Relaxed structures from a DFT study of a neutral Sb atom on Si's site in clean Si(001)-2×1, calculated in a cell of four dimers

They can include metastable forms and reference structures, such as a clean host or a free molecule. Learned potentials proposed many of the starting structures, and made any amorphous part.

A slab (H16SbSi111, net moment 1 μB), relaxed in r2SCAN+rVV10 with the first 32 atoms held:
128
Lattice="10.8716 0 0 0 10.8716 0 0 0 32.5" pbc="T T F"
H 3.276 0.558 6
H 8.711 0.558 6
H 4.878 2.16 6
H 10.314 2.16 6
H 0.558 3.276 6
H 5.994 3.276 6
H 2.16 4.878 6
H 7.596 4.878 6
H 3.276 5.994 6
H 8.711 5.994 6
H 4.878 7.596 6
H 10.314 7.596 6
H 0.558 8.711 6
H 5.994 8.711 6
H 2.16 10.314 6
H 7.596 10.314 6
Si 4.077 1.359 6.968
Si 9.513 1.359 6.968
Si 1.359 4.077 6.968
Si 6.795 4.077 6.968
Si 4.077 6.795 6.968
Si 9.513 6.795 6.968
Si 1.359 9.513 6.968
Si 6.795 9.513 6.968
Si 0 0 8.327
Si 5.436 0 8.327
Si 2.718 2.718 8.327
Si 8.154 2.718 8.327
Si 0 5.436 8.327
Si 5.436 5.436 8.327
Si 2.718 8.154 8.327
Si 8.154 8.154 8.327
Si 1.359 1.359 9.68
Si 6.795 1.359 9.687
Si 4.077 4.077 9.687
Si 9.512 4.077 9.68
Si 1.359 6.795 9.687
Si 6.795 6.795 9.68
Si 4.077 9.512 9.68
Si 9.513 9.513 9.687
Si 2.718 0 11.035
Si 8.154 0 11.048
Si 0 2.718 11.035
Si 5.436 2.718 11.048
Si 2.718 5.436 11.048
Si 8.153 5.436 11.035
Si 0 8.154 11.048
Si 5.436 8.153 11.035
Si 4.071 1.353 12.4
Si 9.519 1.364 12.399
Si 1.353 4.071 12.4
Si 6.8 4.083 12.4
Si 4.083 6.8 12.4
Si 9.507 6.789 12.4
Si 1.364 9.519 12.399
Si 6.789 9.507 12.4
Si 0.006 0.006 13.759
Si 2.707 2.707 13.759
Si 8.165 2.729 13.757
Si 5.441 5.441 13.759
Si 10.865 5.429 13.758
Si 8.144 8.144 13.758
Si 2.729 8.165 13.757
Si 5.429 10.865 13.758
Si 1.356 1.356 15.143
Si 6.798 1.362 15.089
Si 4.073 4.073 15.092
Si 9.515 4.079 15.142
Si 1.362 6.798 15.089
Si 6.792 6.792 15.141
Si 4.079 9.515 15.142
Si 9.511 9.511 15.093
Si 8.153 0.002 16.44
Si 5.437 2.716 16.438
Si 2.716 5.437 16.438
Si 0.002 8.153 16.439
Si 2.718 0 16.512
Si 0 2.718 16.512
Si 8.152 5.435 16.51
Si 5.435 8.152 16.51
Si 9.484 1.336 17.836
Si 4.105 1.385 17.834
Si 6.766 4.05 17.833
Si 1.385 4.105 17.834
Si 4.05 6.766 17.833
Si 9.54 6.819 17.831
Si 1.336 9.484 17.836
Si 6.819 9.54 17.831
Si 5.459 0.022 19.195
Si 8.099 2.673 19.195
Si 2.778 2.778 19.19
Si 5.406 5.406 19.193
Si 0.022 5.459 19.194
Si 2.673 8.099 19.195
Si 8.205 8.205 19.183
Si 10.848 10.848 19.19
Si 1.382 1.382 20.424
Si 9.489 4.069 20.449
Si 6.811 6.811 20.425
Si 4.068 9.49 20.449
Si 6.77 1.348 20.657
Si 4.094 4.093 20.674
Si 1.349 6.77 20.656
Si 9.526 9.526 20.651
Si 2.716 0.005 21.763
Si 0.005 2.717 21.762
Si 8.116 5.425 21.77
Si 5.424 8.116 21.77
Si 8.159 0.009 22.042
Si 0.009 8.159 22.042
Si 5.438 2.715 22.077
Si 2.715 5.438 22.077
Si 3.913 1.364 23.313
Si 9.524 1.498 23.296
Si 1.364 3.912 23.313
Si 6.937 4.1 23.295
Si 9.42 6.74 23.268
Si 4.101 6.935 23.294
Si 6.74 9.42 23.268
Si 1.497 9.524 23.296
Si 0.702 0.702 24.041
Si 10.164 4.673 24.041
Si 4.671 10.162 24.039
Si 7.616 7.615 24.476
Si 8.574 3.132 24.718
Si 3.131 8.571 24.717
Si 2.271 2.271 24.776
Sb 5.781 5.78 24.93

A slab (H16SbSi111), relaxed in r2SCAN+rVV10 with the first 32 atoms held:
128
Lattice="10.8716 0 0 0 10.8716 0 0 0 32.5" pbc="T T F"
H 3.276 0.558 6
H 8.711 0.558 6
H 4.878 2.16 6
H 10.314 2.16 6
H 0.558 3.276 6
H 5.994 3.276 6
H 2.16 4.878 6
H 7.596 4.878 6
H 3.276 5.994 6
H 8.711 5.994 6
H 4.878 7.596 6
H 10.314 7.596 6
H 0.558 8.711 6
H 5.994 8.711 6
H 2.16 10.314 6
H 7.596 10.314 6
Si 4.077 1.359 6.968
Si 9.513 1.359 6.968
Si 1.359 4.077 6.968
Si 6.795 4.077 6.968
Si 4.077 6.795 6.968
Si 9.513 6.795 6.968
Si 1.359 9.513 6.968
Si 6.795 9.513 6.968
Si 0 0 8.327
Si 5.436 0 8.327
Si 2.718 2.718 8.327
Si 8.154 2.718 8.327
Si 0 5.436 8.327
Si 5.436 5.436 8.327
Si 2.718 8.154 8.327
Si 8.154 8.154 8.327
Si 1.359 1.359 9.68
Si 6.795 1.359 9.687
Si 4.077 4.077 9.687
Si 9.513 4.077 9.681
Si 1.359 6.795 9.687
Si 6.795 6.795 9.68
Si 4.077 9.513 9.681
Si 9.513 9.513 9.687
Si 2.718 0 11.035
Si 8.154 0 11.047
Si 0 2.718 11.035
Si 5.436 2.718 11.047
Si 2.718 5.436 11.047
Si 8.153 5.436 11.036
Si 0 8.154 11.047
Si 5.436 8.153 11.036
Si 4.071 1.354 12.4
Si 9.518 1.364 12.4
Si 1.354 4.072 12.4
Si 6.799 4.082 12.399
Si 4.082 6.799 12.399
Si 9.508 6.79 12.4
Si 1.364 9.518 12.4
Si 6.79 9.508 12.4
Si 0.01 0.01 13.758
Si 2.712 2.712 13.759
Si 8.159 2.724 13.757
Si 5.444 5.444 13.758
Si 10.862 5.426 13.757
Si 8.149 8.149 13.759
Si 2.724 8.159 13.757
Si 5.426 10.862 13.757
Si 1.361 1.361 15.14
Si 6.791 1.358 15.092
Si 4.078 4.078 15.097
Si 9.51 4.074 15.139
Si 1.357 6.792 15.092
Si 6.797 6.797 15.136
Si 4.074 9.51 15.139
Si 9.517 9.517 15.096
Si 8.154 0.005 16.442
Si 5.435 2.715 16.445
Si 2.715 5.435 16.445
Si 0.005 8.154 16.442
Si 2.718 0 16.508
Si 0 2.718 16.508
Si 8.153 5.437 16.505
Si 5.437 8.153 16.505
Si 9.489 1.337 17.837
Si 4.1 1.38 17.838
Si 1.38 4.1 17.838
Si 6.77 4.054 17.831
Si 4.054 6.77 17.831
Si 9.539 6.819 17.827
Si 1.337 9.489 17.837
Si 6.819 9.539 17.827
Si 5.482 0.038 19.194
Si 2.736 2.737 19.194
Si 8.131 2.704 19.193
Si 5.388 5.388 19.19
Si 0.038 5.482 19.194
Si 2.704 8.131 19.193
Si 8.184 8.184 19.178
Si 10.823 10.824 19.193
Si 6.789 6.789 20.425
Si 1.34 1.34 20.452
Si 9.524 4.094 20.466
Si 4.094 9.524 20.467
Si 6.813 1.374 20.639
Si 1.374 6.813 20.639
Si 4.059 4.059 20.65
Si 9.495 9.495 20.651
Si 10.868 2.713 21.787
Si 8.147 5.469 21.771
Si 5.469 8.147 21.772
Si 2.713 10.868 21.787
Si 8.16 0.014 22.04
Si 5.42 2.693 22.036
Si 2.693 5.42 22.036
Si 0.014 8.16 22.04
Si 6.866 4.135 23.233
Si 4.135 6.865 23.234
Si 4.065 1.213 23.312
Si 9.673 1.333 23.315
Si 1.213 4.065 23.311
Si 9.55 6.642 23.286
Si 6.642 9.551 23.286
Si 1.333 9.673 23.315
Si 2.009 2.009 24.006
Si 8.909 3.386 24.001
Si 7.607 7.607 24.024
Si 3.387 8.909 24
Si 0.447 0.446 24.779
Si 10.431 4.984 24.761
Si 4.984 10.431 24.76
Sb 5.883 5.882 24.921

A slab (H16SbSi111), relaxed in r2SCAN+rVV10 with the first 32 atoms held:
128
Lattice="10.8716 0 0 0 10.8716 0 0 0 32.5" pbc="T T F"
H 3.276 0.558 6
H 8.711 0.558 6
H 4.878 2.16 6
H 10.314 2.16 6
H 0.558 3.276 6
H 5.994 3.276 6
H 2.16 4.878 6
H 7.596 4.878 6
H 3.276 5.994 6
H 8.711 5.994 6
H 4.878 7.596 6
H 10.314 7.596 6
H 0.558 8.711 6
H 5.994 8.711 6
H 2.16 10.314 6
H 7.596 10.314 6
Si 4.077 1.359 6.968
Si 9.513 1.359 6.968
Si 1.359 4.077 6.968
Si 6.795 4.077 6.968
Si 4.077 6.795 6.968
Si 9.513 6.795 6.968
Si 1.359 9.513 6.968
Si 6.795 9.513 6.968
Si 0 0 8.327
Si 5.436 0 8.327
Si 2.718 2.718 8.327
Si 8.154 2.718 8.327
Si 0 5.436 8.327
Si 5.436 5.436 8.327
Si 2.718 8.154 8.327
Si 8.154 8.154 8.327
Si 1.359 1.359 9.68
Si 6.795 1.359 9.687
Si 4.077 4.077 9.687
Si 9.513 4.077 9.68
Si 1.359 6.795 9.687
Si 6.795 6.795 9.681
Si 4.077 9.512 9.68
Si 9.513 9.513 9.687
Si 2.718 0 11.035
Si 8.154 0 11.048
Si 0 2.718 11.036
Si 5.435 2.717 11.047
Si 2.718 5.436 11.048
Si 8.154 5.436 11.035
Si 0 8.154 11.047
Si 5.436 8.154 11.036
Si 4.071 1.353 12.399
Si 9.518 1.365 12.4
Si 1.354 4.072 12.4
Si 6.8 4.081 12.397
Si 4.082 6.8 12.4
Si 9.508 6.79 12.4
Si 1.364 9.518 12.399
Si 6.79 9.508 12.401
Si 0.006 0.006 13.758
Si 2.708 2.707 13.758
Si 8.162 2.728 13.757
Si 5.443 5.44 13.756
Si 10.867 5.431 13.759
Si 8.145 8.145 13.759
Si 2.727 8.165 13.758
Si 5.429 10.866 13.759
Si 1.356 1.356 15.14
Si 6.797 1.361 15.094
Si 4.076 4.073 15.091
Si 9.513 4.081 15.138
Si 1.361 6.8 15.095
Si 6.794 6.791 15.138
Si 4.078 9.515 15.141
Si 9.511 9.511 15.094
Si 5.437 2.719 16.443
Si 2.721 5.436 16.437
Si 0.001 8.157 16.447
Si 8.152 10.87 16.443
Si 2.717 0 16.511
Si 10.866 2.716 16.505
Si 8.158 5.44 16.51
Si 5.435 8.149 16.505
Si 9.486 1.333 17.835
Si 4.102 1.384 17.834
Si 1.38 4.103 17.82
Si 6.775 4.055 17.831
Si 4.051 6.769 17.833
Si 9.538 6.825 17.841
Si 1.335 9.49 17.842
Si 6.821 9.527 17.829
Si 5.457 0.008 19.181
Si 8.108 2.677 19.193
Si 2.749 2.763 19.18
Si 5.42 5.414 19.188
Si 0.035 5.465 19.186
Si 2.672 8.103 19.196
Si 8.201 8.205 19.206
Si 10.843 10.85 19.198
Si 9.522 4.06 20.439
Si 1.365 1.377 20.45
Si 6.796 6.818 20.461
Si 4.062 9.495 20.45
Si 6.791 1.318 20.633
Si 4.071 4.108 20.624
Si 1.344 6.781 20.661
Si 9.529 9.535 20.67
Si 8.23 5.491 21.735
Si 0.014 2.737 21.79
Si 5.442 8.173 21.799
Si 2.691 10.853 21.763
Si 5.312 2.604 21.954
Si 8.164 0.019 22.073
Si 2.729 5.442 22.056
Si 0.003 8.155 22.063
Si 3.883 1.314 23.306
Si 9.556 1.506 23.313
Si 1.399 3.933 23.307
Si 9.396 6.786 23.325
Si 4.026 6.995 23.314
Si 6.801 9.396 23.322
Si 1.497 9.512 23.307
Sb 6.898 4.045 23.424
Si 0.732 0.702 23.99
Si 10.247 4.745 24.026
Si 4.728 10.157 24.009
Si 6.094 6.37 24.067
Si 2.279 2.27 24.776
Si 7.777 7.787 24.793
Si 3.137 8.627 24.783
Si 8.825 3.098 24.956

A slab (H16SbSi111), relaxed in r2SCAN+rVV10 with the first 32 atoms held:
128
Lattice="10.8716 0 0 0 10.8716 0 0 0 32.5" pbc="T T F"
H 3.276 0.558 6
H 8.711 0.558 6
H 4.878 2.16 6
H 10.314 2.16 6
H 0.558 3.276 6
H 5.994 3.276 6
H 2.16 4.878 6
H 7.596 4.878 6
H 3.276 5.994 6
H 8.711 5.994 6
H 4.878 7.596 6
H 10.314 7.596 6
H 0.558 8.711 6
H 5.994 8.711 6
H 2.16 10.314 6
H 7.596 10.314 6
Si 4.077 1.359 6.968
Si 9.513 1.359 6.968
Si 1.359 4.077 6.968
Si 6.795 4.077 6.968
Si 4.077 6.795 6.968
Si 9.513 6.795 6.968
Si 1.359 9.513 6.968
Si 6.795 9.513 6.968
Si 0 0 8.327
Si 5.436 0 8.327
Si 2.718 2.718 8.327
Si 8.154 2.718 8.327
Si 0 5.436 8.327
Si 5.436 5.436 8.327
Si 2.718 8.154 8.327
Si 8.154 8.154 8.327
Si 1.359 1.359 9.68
Si 6.795 1.359 9.687
Si 4.077 4.077 9.687
Si 9.513 4.077 9.681
Si 1.359 6.795 9.687
Si 6.795 6.795 9.68
Si 4.077 9.513 9.68
Si 9.512 9.513 9.687
Si 2.718 0 11.035
Si 8.154 0 11.048
Si 0 2.718 11.036
Si 5.435 2.717 11.047
Si 2.718 5.436 11.048
Si 8.154 5.436 11.035
Si 0 8.154 11.047
Si 5.436 8.154 11.036
Si 4.071 1.353 12.399
Si 9.518 1.364 12.4
Si 1.354 4.072 12.4
Si 6.799 4.082 12.397
Si 4.082 6.8 12.4
Si 9.508 6.79 12.4
Si 1.364 9.518 12.399
Si 6.79 9.508 12.4
Si 0.011 0.009 13.758
Si 2.712 2.711 13.759
Si 8.158 2.725 13.756
Si 5.446 5.444 13.757
Si 10.862 5.427 13.758
Si 8.149 8.149 13.759
Si 2.724 8.16 13.758
Si 5.425 10.862 13.758
Si 1.361 1.36 15.141
Si 6.791 1.358 15.091
Si 4.079 4.079 15.094
Si 9.509 4.076 15.138
Si 1.357 6.794 15.094
Si 6.798 6.796 15.138
Si 4.074 9.51 15.14
Si 9.518 9.515 15.095
Si 8.153 0.003 16.437
Si 5.436 2.719 16.443
Si 2.716 5.435 16.443
Si 0.004 8.155 16.447
Si 2.718 -0.001 16.511
Si 10.867 2.717 16.505
Si 8.158 5.441 16.51
Si 5.434 8.148 16.505
Si 9.487 1.333 17.833
Si 4.102 1.384 17.834
Si 1.373 4.103 17.829
Si 6.772 4.057 17.831
Si 4.05 6.768 17.835
Si 9.543 6.82 17.841
Si 1.336 9.489 17.841
Si 6.821 9.533 17.82
Si 5.481 0.031 19.18
Si 2.726 2.739 19.182
Si 8.132 2.702 19.187
Si 5.395 5.391 19.193
Si 0.051 5.483 19.206
Si 2.696 8.125 19.198
Si 8.183 8.189 19.186
Si 10.821 10.826 19.196
Si 6.777 6.805 20.439
Si 1.341 1.344 20.45
Si 9.536 4.078 20.461
Si 4.095 9.519 20.45
Si 6.826 1.354 20.624
Si 4.036 4.074 20.633
Si 1.382 6.811 20.67
Si 9.499 9.498 20.661
Si 8.208 5.513 21.734
Si 0.017 2.723 21.799
Si 5.454 8.169 21.79
Si 2.699 10.846 21.763
Si 5.321 2.595 21.955
Si 8.16 0.012 22.056
Si 2.737 5.446 22.074
Si 0.002 8.157 22.063
Si 4.032 1.165 23.306
Si 9.713 1.307 23.315
Si 1.242 4.082 23.322
Si 9.505 6.678 23.324
Si 4.225 6.838 23.314
Si 6.651 9.553 23.306
Si 1.359 9.651 23.308
Sb 6.764 4.182 23.424
Si 2.003 2.009 24.009
Si 7.465 7.53 24.026
Si 3.421 8.887 23.989
Si 9.088 3.375 24.067
Si 0.474 0.417 24.784
Si 10.505 5.058 24.791
Si 4.989 10.433 24.776
Si 5.818 6.109 24.956

A slab (H16SbSi111), relaxed in r2SCAN+rVV10 with the first 32 atoms held:
128
Lattice="10.8716 0 0 0 10.8716 0 0 0 32.5" pbc="T T F"
H 3.276 0.558 6
H 8.711 0.558 6
H 4.878 2.16 6
H 10.314 2.16 6
H 0.558 3.276 6
H 5.994 3.276 6
H 2.16 4.878 6
H 7.596 4.878 6
H 3.276 5.994 6
H 8.711 5.994 6
H 4.878 7.596 6
H 10.314 7.596 6
H 0.558 8.711 6
H 5.994 8.711 6
H 2.16 10.314 6
H 7.596 10.314 6
Si 4.077 1.359 6.968
Si 9.513 1.359 6.968
Si 1.359 4.077 6.968
Si 6.795 4.077 6.968
Si 4.077 6.795 6.968
Si 9.513 6.795 6.968
Si 1.359 9.513 6.968
Si 6.795 9.513 6.968
Si 0 0 8.327
Si 5.436 0 8.327
Si 2.718 2.718 8.327
Si 8.154 2.718 8.327
Si 0 5.436 8.327
Si 5.436 5.436 8.327
Si 2.718 8.154 8.327
Si 8.154 8.154 8.327
Si 1.359 1.359 9.681
Si 6.795 1.358 9.687
Si 4.076 4.077 9.687
Si 9.513 4.077 9.681
Si 1.359 6.795 9.687
Si 6.795 6.795 9.681
Si 4.077 9.513 9.681
Si 9.513 9.513 9.687
Si 2.718 0 11.036
Si 8.154 0 11.048
Si 0 2.718 11.036
Si 5.436 2.718 11.045
Si 2.718 5.436 11.048
Si 8.154 5.436 11.036
Si 0 8.154 11.047
Si 5.436 8.154 11.036
Si 4.073 1.355 12.398
Si 9.518 1.364 12.401
Si 1.353 4.072 12.401
Si 6.799 4.081 12.398
Si 4.082 6.8 12.401
Si 9.508 6.79 12.399
Si 1.363 9.517 12.399
Si 6.79 9.507 12.401
Si 0.006 0.005 13.759
Si 2.71 2.708 13.757
Si 8.162 2.728 13.757
Si 5.442 5.44 13.757
Si 10.866 5.431 13.759
Si 8.145 8.144 13.759
Si 2.726 8.164 13.759
Si 5.429 10.867 13.757
Si 1.36 1.355 15.138
Si 6.798 1.36 15.094
Si 4.073 4.076 15.094
Si 9.511 4.081 15.138
Si 1.36 6.799 15.096
Si 6.794 6.789 15.138
Si 4.078 9.518 15.138
Si 9.511 9.509 15.096
Si 5.436 2.718 16.44
Si 2.718 5.438 16.444
Si 0 8.154 16.45
Si 8.153 10.87 16.444
Si 0 2.718 16.498
Si 8.157 5.439 16.512
Si 5.436 8.154 16.498
Si 2.715 10.869 16.512
Si 9.5 1.33 17.827
Si 4.102 1.385 17.832
Si 1.372 4.106 17.827
Si 6.769 4.051 17.832
Si 4.048 6.785 17.83
Si 9.538 6.821 17.844
Si 1.334 9.486 17.844
Si 6.824 9.522 17.829
Si 2.736 2.75 19.178
Si 8.135 2.686 19.178
Si 5.428 5.44 19.176
Si 0.026 5.462 19.201
Si 2.671 8.109 19.209
Si 8.201 8.198 19.208
Si 10.845 10.845 19.201
Si 5.444 10.867 19.175
Si 1.361 1.369 20.465
Si 9.51 4.067 20.465
Si 6.808 6.814 20.474
Si 4.064 9.494 20.474
Si 6.874 1.247 20.573
Si 3.997 4.189 20.573
Si 1.334 6.787 20.671
Si 9.538 9.52 20.671
Si 0 2.718 21.794
Si 8.186 5.46 21.785
Si 5.436 8.154 21.802
Si 2.686 10.849 21.785
Sb 5.436 2.718 22.143
Si 2.697 5.452 22.085
Si 0 8.154 22.074
Si 8.175 10.856 22.085
Si 9.514 1.518 23.318
Si 1.358 3.917 23.319
Si 9.383 6.802 23.327
Si 4.087 6.934 23.324
Si 6.785 9.374 23.324
Si 1.488 9.505 23.326
Si 3.771 1.232 23.456
Si 7.1 4.204 23.455
Si 0.674 0.684 24.028
Si 10.198 4.751 24.028
Si 6.15 6.208 24.077
Si 4.722 10.1 24.077
Si 7.74 7.753 24.78
Si 3.133 8.555 24.779
Si 2.181 2.275 24.861
Si 8.69 3.16 24.859

A slab (H16SbSi111), relaxed in r2SCAN+rVV10 with the first 32 atoms held:
128
Lattice="10.8716 0 0 0 10.8716 0 0 0 32.5" pbc="T T F"
H 3.276 0.558 6
H 8.711 0.558 6
H 4.878 2.16 6
H 10.314 2.16 6
H 0.558 3.276 6
H 5.994 3.276 6
H 2.16 4.878 6
H 7.596 4.878 6
H 3.276 5.994 6
H 8.711 5.994 6
H 4.878 7.596 6
H 10.314 7.596 6
H 0.558 8.711 6
H 5.994 8.711 6
H 2.16 10.314 6
H 7.596 10.314 6
Si 4.077 1.359 6.968
Si 9.513 1.359 6.968
Si 1.359 4.077 6.968
Si 6.795 4.077 6.968
Si 4.077 6.795 6.968
Si 9.513 6.795 6.968
Si 1.359 9.513 6.968
Si 6.795 9.513 6.968
Si 0 0 8.327
Si 5.436 0 8.327
Si 2.718 2.718 8.327
Si 8.154 2.718 8.327
Si 0 5.436 8.327
Si 5.436 5.436 8.327
Si 2.718 8.154 8.327
Si 8.154 8.154 8.327
Si 1.359 1.359 9.681
Si 6.795 1.358 9.687
Si 4.076 4.077 9.687
Si 9.513 4.077 9.681
Si 1.359 6.795 9.687
Si 6.795 6.795 9.681
Si 4.077 9.513 9.681
Si 9.512 9.513 9.687
Si 2.718 0 11.036
Si 8.154 0 11.048
Si 0 2.718 11.036
Si 5.436 2.718 11.045
Si 2.718 5.436 11.048
Si 8.154 5.436 11.036
Si 0 8.154 11.047
Si 5.436 8.154 11.036
Si 4.073 1.355 12.398
Si 9.518 1.364 12.401
Si 1.354 4.072 12.401
Si 6.799 4.081 12.398
Si 4.082 6.8 12.401
Si 9.508 6.79 12.399
Si 1.364 9.517 12.399
Si 6.79 9.507 12.401
Si 0.01 0.008 13.759
Si 2.714 2.712 13.757
Si 8.158 2.724 13.757
Si 5.445 5.444 13.757
Si 10.862 5.427 13.759
Si 8.149 8.148 13.759
Si 2.722 8.16 13.759
Si 5.426 10.864 13.757
Si 1.365 1.36 15.138
Si 6.794 1.356 15.094
Si 4.078 4.08 15.094
Si 9.507 4.076 15.138
Si 1.355 6.794 15.096
Si 6.798 6.794 15.138
Si 4.073 9.514 15.138
Si 9.517 9.514 15.096
Si 8.156 0.001 16.444
Si 5.436 2.718 16.44
Si 2.716 5.435 16.444
Si 0 8.154 16.449
Si 0 2.718 16.498
Si 8.156 5.439 16.512
Si 5.436 8.154 16.498
Si 2.715 10.869 16.512
Si 9.503 1.33 17.829
Si 4.103 1.384 17.832
Si 1.368 4.106 17.83
Si 6.769 4.052 17.832
Si 4.047 6.782 17.827
Si 9.539 6.82 17.844
Si 1.333 9.488 17.844
Si 6.824 9.526 17.827
Si 5.467 0.019 19.178
Si 2.714 2.726 19.176
Si 8.158 2.71 19.175
Si 5.404 5.417 19.178
Si 0.044 5.483 19.208
Si 2.692 8.128 19.201
Si 8.18 8.18 19.201
Si 10.827 10.825 19.209
Si 1.34 1.346 20.474
Si 9.531 4.09 20.473
Si 6.784 6.793 20.465
Si 4.087 9.515 20.465
Si 6.907 1.28 20.573
Si 3.965 4.156 20.573
Si 1.367 6.82 20.671
Si 9.505 9.488 20.671
Si -0.001 2.718 21.801
Si 8.177 5.468 21.785
Si 5.435 8.154 21.794
Si 2.694 10.84 21.786
Sb 5.436 2.718 22.143
Si 2.702 5.457 22.085
Si 0 8.154 22.074
Si 8.169 10.85 22.085
Si 9.652 1.369 23.324
Si 1.219 4.066 23.323
Si 9.52 6.665 23.326
Si 4.236 6.795 23.319
Si 6.635 9.511 23.319
Si 1.351 9.642 23.327
Si 3.95 1.053 23.456
Si 6.922 4.382 23.455
Si 7.47 7.48 24.028
Si 3.402 8.826 24.028
Si 1.946 2.003 24.077
Si 8.926 3.432 24.078
Si 0.401 0.414 24.779
Si 10.471 5.022 24.78
Si 5.879 5.972 24.86
Si 4.993 10.335 24.86

A slab (H16SbSi111), relaxed in r2SCAN+rVV10 with the first 32 atoms held:
128
Lattice="10.8716 0 0 0 10.8716 0 0 0 32.5" pbc="T T F"
H 3.276 0.558 6
H 8.711 0.558 6
H 4.878 2.16 6
H 10.314 2.16 6
H 0.558 3.276 6
H 5.994 3.276 6
H 2.16 4.878 6
H 7.596 4.878 6
H 3.276 5.994 6
H 8.711 5.994 6
H 4.878 7.596 6
H 10.314 7.596 6
H 0.558 8.711 6
H 5.994 8.711 6
H 2.16 10.314 6
H 7.596 10.314 6
Si 4.077 1.359 6.968
Si 9.513 1.359 6.968
Si 1.359 4.077 6.968
Si 6.795 4.077 6.968
Si 4.077 6.795 6.968
Si 9.513 6.795 6.968
Si 1.359 9.513 6.968
Si 6.795 9.513 6.968
Si 0 0 8.327
Si 5.436 0 8.327
Si 2.718 2.718 8.327
Si 8.154 2.718 8.327
Si 0 5.436 8.327
Si 5.436 5.436 8.327
Si 2.718 8.154 8.327
Si 8.154 8.154 8.327
Si 1.359 1.359 9.68
Si 6.795 1.359 9.688
Si 4.077 4.077 9.688
Si 9.514 4.076 9.679
Si 1.359 6.795 9.688
Si 6.794 6.796 9.679
Si 4.077 9.512 9.68
Si 9.513 9.513 9.688
Si 2.718 0 11.033
Si 8.154 0 11.05
Si 0.001 2.717 11.036
Si 5.436 2.718 11.049
Si 2.718 5.436 11.05
Si 8.154 5.436 11.03
Si 0 8.154 11.049
Si 5.435 8.154 11.036
Si 4.07 1.353 12.399
Si 9.519 1.364 12.401
Si 1.354 4.071 12.401
Si 6.803 4.085 12.397
Si 4.082 6.801 12.402
Si 9.505 6.786 12.397
Si 1.366 9.519 12.399
Si 6.788 9.508 12.401
Si 0.009 0.006 13.76
Si 2.708 2.705 13.76
Si 8.165 2.732 13.756
Si 5.446 5.443 13.757
Si 10.862 5.428 13.757
Si 8.142 8.139 13.756
Si 2.728 8.166 13.76
Si 5.427 10.866 13.76
Si 1.359 1.355 15.147
Si 6.795 1.369 15.086
Si 4.081 4.073 15.087
Si 9.517 4.077 15.146
Si 1.355 6.799 15.087
Si 6.79 6.795 15.146
Si 4.077 9.517 15.147
Si 9.512 9.503 15.086
Si 8.154 0 16.419
Si 5.436 2.718 16.445
Si 2.718 5.436 16.421
Si 0 8.154 16.445
Si 2.718 0 16.522
Si 0.002 2.715 16.518
Si 8.154 5.436 16.512
Si 5.434 8.156 16.518
Si 9.487 1.311 17.825
Si 4.105 1.387 17.845
Si 1.408 4.1 17.826
Si 6.771 4.053 17.838
Si 4.028 6.771 17.826
Si 9.536 6.819 17.838
Si 1.331 9.485 17.845
Si 6.82 9.561 17.825
Si 5.463 0.031 19.207
Si 8.091 2.633 19.177
Si 2.774 2.768 19.209
Si 5.377 5.4 19.175
Si 0.059 5.472 19.175
Si 2.662 8.104 19.209
Si 8.216 8.239 19.177
Si 10.844 10.841 19.207
Si 9.627 3.932 20.342
Si 6.68 6.939 20.342
Si 1.383 1.361 20.452
Si 4.053 9.511 20.452
Si 6.779 1.34 20.69
Si 4.094 4.096 20.688
Si 1.342 6.776 20.689
Si 9.528 9.531 20.69
Si 2.718 0 21.781
Si 0.04 2.681 21.815
Sb 8.154 5.436 21.767
Si 5.396 8.191 21.815
Si 8.154 0 22.088
Si 5.422 2.705 22.094
Si 2.718 5.436 22.086
Si 0.014 8.167 22.094
Si 3.913 1.344 23.317
Si 9.524 1.496 23.332
Si 1.358 3.933 23.329
Si 4.078 6.939 23.329
Si 6.784 9.376 23.332
Si 1.523 9.528 23.318
Si 6.851 4.007 23.496
Si 9.456 6.864 23.496
Si 0.709 0.699 24.027
Si 4.728 10.174 24.028
Si 10.202 4.744 24.086
Si 6.105 6.127 24.087
Si 2.269 2.265 24.773
Si 8.644 3.149 24.811
Si 7.662 7.722 24.811
Si 3.168 8.608 24.774
